Relaxed point defects in Ca4Pd3Cu (Pmm2)

Each is one defect in a periodic cell, named by the atoms that it adds and removes. Nearby atoms may have rearranged, and its site needn't be the most stable one. Unless it was free, the lattice is the bulk crystal's, which may come from another functional.

One interstitial Si atom (Ca32Cu8Pd24Si), relaxed in r2SCAN with the lattice free:
65
Lattice="-8.1254 -8.628 -0.027 8.1254 -0.0324 -10.8064 16.2508 -17.3209 -21.6668" pbc="T T T"
Pd 18.248 -21.596 -30.336
Pd 22.328 -17.307 -30.292
Ca 14.277 -21.656 -27.114
Ca 18.228 -17.262 -27.119
Pd 12.171 -23.759 -26.488
Pd 16.253 -19.475 -26.45
Pd 12.304 -21.641 -24.769
Pd 16.253 -17.257 -24.755
Ca 10.528 -19.48 -24.217
Ca 10.155 -23.728 -24.141
Ca 14.298 -19.451 -24.131
Ca 14.226 -15.1 -24.114
Ca 12.188 -21.569 -21.71
Ca 12.2 -17.265 -21.711
Ca 16.253 -17.257 -21.715
Ca 16.253 -13.107 -21.686
Cu 9.973 -19.375 -21.014
Cu 14.407 -10.747 -20.987
Cu 14.194 -15.12 -20.845
Cu 10.226 -15.038 -20.817
Pd 10.18 -17.233 -19.481
Pd 14.259 -12.935 -19.503
Pd 14.201 -8.605 -19.454
Pd 10.156 -12.899 -19.446
Ca 8.128 -19.403 -18.66
Ca 12.273 -10.803 -18.664
Ca 12.2 -15.076 -18.607
Ca 8.128 -15.005 -18.551
Ca 6.152 -17.23 -16.312
Ca 6.043 -12.916 -16.268
Ca 10.213 -12.916 -16.268
Ca 10.286 -8.674 -16.294
Pd 4.229 -19.435 -15.716
Pd 4.085 -15.099 -15.654
Pd 8.128 -15.005 -15.575
Pd 8.128 -10.668 -15.401
Pd 4.21 -17.244 -13.963
Si 8.128 -8.8 -13.965
Pd 3.951 -12.981 -13.936
Pd 8.128 -12.876 -13.875
Ca 5.727 -10.82 -13.383
Ca 2.117 -15.133 -13.286
Ca 1.957 -10.79 -13.298
Ca 6.013 -6.505 -13.259
Pd 8.128 -10.512 -12.154
Ca 4.067 -12.909 -10.876
Ca 4.056 -8.605 -10.878
Ca 8.128 -4.283 -10.856
Ca 0.002 -16.888 -10.712
Cu 2.026 -10.749 -10.049
Cu 2.062 -6.46 -10.011
Cu 6.03 -6.378 -9.984
Cu 6.104 -2.121 -10.022
Pd 2.053 -8.614 -8.652
Pd 6.1 -4.239 -8.613
Ca 0.002 -10.714 -7.774
Ca 0.002 -6.512 -7.766
Ca 4.055 -6.415 -7.773
Ca 3.982 -2.143 -7.831
Ca -2.156 -8.642 -5.487
Ca 1.979 -4.335 -5.447
Pd -4.224 -10.774 -4.882
Pd 0.002 -6.774 -4.513
Pd -4.205 -8.584 -3.129
Pd 0.002 -4.382 -3.102
